Relaxed crystal structures

ScP3O9 (Cc), relaxed in r2SCAN+rVV10:
{"group": "Cc", "cell": {"a": 13.51, "b": 6.529, "c": 9.64, "beta": 127.48}, "sites": [["Sc", "4a", 0, 0.2341, 0], ["P", "4a", 0.1433, 0.1058, 0.8277], ["P", "4a", 0.241, 0.432, 0.7254], ["P", "4a", 0.3545, 0.0829, 0.6697], ["O", "4a", 0.0366, 0.1198, 0.8346], ["O", "4a", 0.1323, 0.0471, 0.2047], ["O", "4a", 0.156, 0.4135, 0.092], ["O", "4a", 0.1652, 0.3258, 0.7825], ["O", "4a", 0.2569, 0.2588, 0.6236], ["O", "4a", 0.2708, 0.0762, 0.017], ["O", "4a", 0.3637, 0.4982, 0.3851], ["O", "4a", 0.3979, 0.019, 0.3361], ["O", "4a", 0.4504, 0.1665, 0.6552]]}

LuSb3O9 (Cc), relaxed in r2SCAN+rVV10:
{"group": "Cc", "cell": {"a": 15.601, "b": 5.2, "c": 10.818, "beta": 128.71}, "sites": [["Lu", "4a", 0, 0.2986, 0], ["Sb", "4a", 0.1177, 0.1928, 0.8297], ["Sb", "4a", 0.2288, 0.1093, 0.7017], ["Sb", "4a", 0.3383, 0.5767, 0.6135], ["O", "4a", -0.0259, 0.2904, 0.7582], ["O", "4a", 0.1125, 0.6255, 0.1605], ["O", "4a", 0.1135, -0.0046, -0.0191], ["O", "4a", 0.1789, 0.5122, 0.4748], ["O", "4a", 0.2843, 0.1592, 0.9377], ["O", "4a", 0.3521, 0.3114, 0.7564], ["O", "4a", 0.1286, 0.1006, 0.2256], ["O", "4a", 0.318, 0.1929, 0.2522], ["O", "4a", 0.4098, 0.3687, 0.5607]]}

LuSb3O9 (Cc), relaxed in r2SCAN+rVV10:
{"group": "Cc", "cell": {"a": 15.588, "b": 5.124, "c": 11.12, "beta": 130.37}, "sites": [["Lu", "4a", 0, 0.2192, 0], ["Sb", "4a", 0.1564, 0.6135, 0.8593], ["Sb", "4a", 0.2749, 0.1794, 0.8162], ["Sb", "4a", 0.4022, 0.1281, 0.6985], ["O", "4a", 0.0501, 0.419, 0.8684], ["O", "4a", 0.1273, 0.5983, 0.1824], ["O", "4a", 0.1739, 0.1135, 0.2415], ["O", "4a", 0.2331, 0.1944, 0.5556], ["O", "4a", 0.2953, 0.4102, 0.9764], ["O", "4a", 0.3508, -0.1096, 0.7732], ["O", "4a", 0.3886, 0.0276, 0.5177], ["O", "4a", 0.4017, 0.6303, 0.3467], ["O", "4a", 0.5161, 0.3493, 0.7272]]}

LuAs3O9 (Cc), relaxed in r2SCAN+rVV10:
{"group": "Cc", "cell": {"a": 14.402, "b": 6.876, "c": 10.247, "beta": 128.65}, "sites": [["Lu", "4a", 0, 0.2291, 0], ["As", "4a", 0.1427, 0.4206, 0.828], ["As", "4a", 0.2612, 0.0682, 0.7862], ["As", "4a", 0.357, 0.3884, 0.6728], ["O", "4a", 0.046, 0.3214, 0.842], ["O", "4a", 0.0973, 0.4895, 0.1488], ["O", "4a", 0.1279, -0.0163, 0.1138], ["O", "4a", 0.2185, 0.3922, 0.474], ["O", "4a", 0.2585, 0.2543, 0.9012], ["O", "4a", 0.3495, 0.1581, 0.7369], ["O", "4a", 0.3416, 0.104, 0.4214], ["O", "4a", 0.3581, 0.4441, 0.2878], ["O", "4a", 0.4705, 0.3833, 0.6726]]}

AlP3O9 (Cc), relaxed in r2SCAN+rVV10:
{"group": "Cc", "cell": {"a": 12.789, "b": 6.301, "c": 9.19, "beta": 126.39}, "sites": [["Al", "4a", 0, 0.2385, 0], ["P", "4a", 0.1325, 0.1025, 0.8192], ["P", "4a", 0.2428, 0.4591, 0.738], ["P", "4a", 0.3654, 0.0877, 0.6778], ["O", "4a", 0.0232, 0.1161, 0.8343], ["O", "4a", 0.112, 0.0334, 0.1726], ["O", "4a", 0.1487, 0.3984, 0.0877], ["O", "4a", 0.1655, 0.3343, 0.7944], ["O", "4a", 0.282, 0.2899, 0.6511], ["O", "4a", 0.2646, 0.0467, 0.0053], ["O", "4a", 0.3579, 0.4439, 0.4045], ["O", "4a", 0.4012, 0.0324, 0.3407], ["O", "4a", 0.4718, 0.1527, 0.6653]]}

LuSb3O9 (P21/m), relaxed in r2SCAN+rVV10:
{"group": "P2_1/m", "cell": {"a": 5.247, "b": 7.361, "c": 8.067, "beta": 93.86}, "sites": [["Lu", "2e", 0.033, 0.25, 0.4342], ["Sb", "2a", 0, 0, 0], ["Sb", "4f", 0.469, 0.0053, 0.6977], ["O", "2e", 0.1227, 0.25, 0.9807], ["O", "2e", 0.3286, 0.25, 0.653], ["O", "2e", 0.4026, 0.25, 0.3089], ["O", "4f", 0.1394, 0.565, 0.778], ["O", "4f", 0.2595, 0.5433, 0.4712], ["O", "4f", 0.328, 0.5693, 0.1111]]}
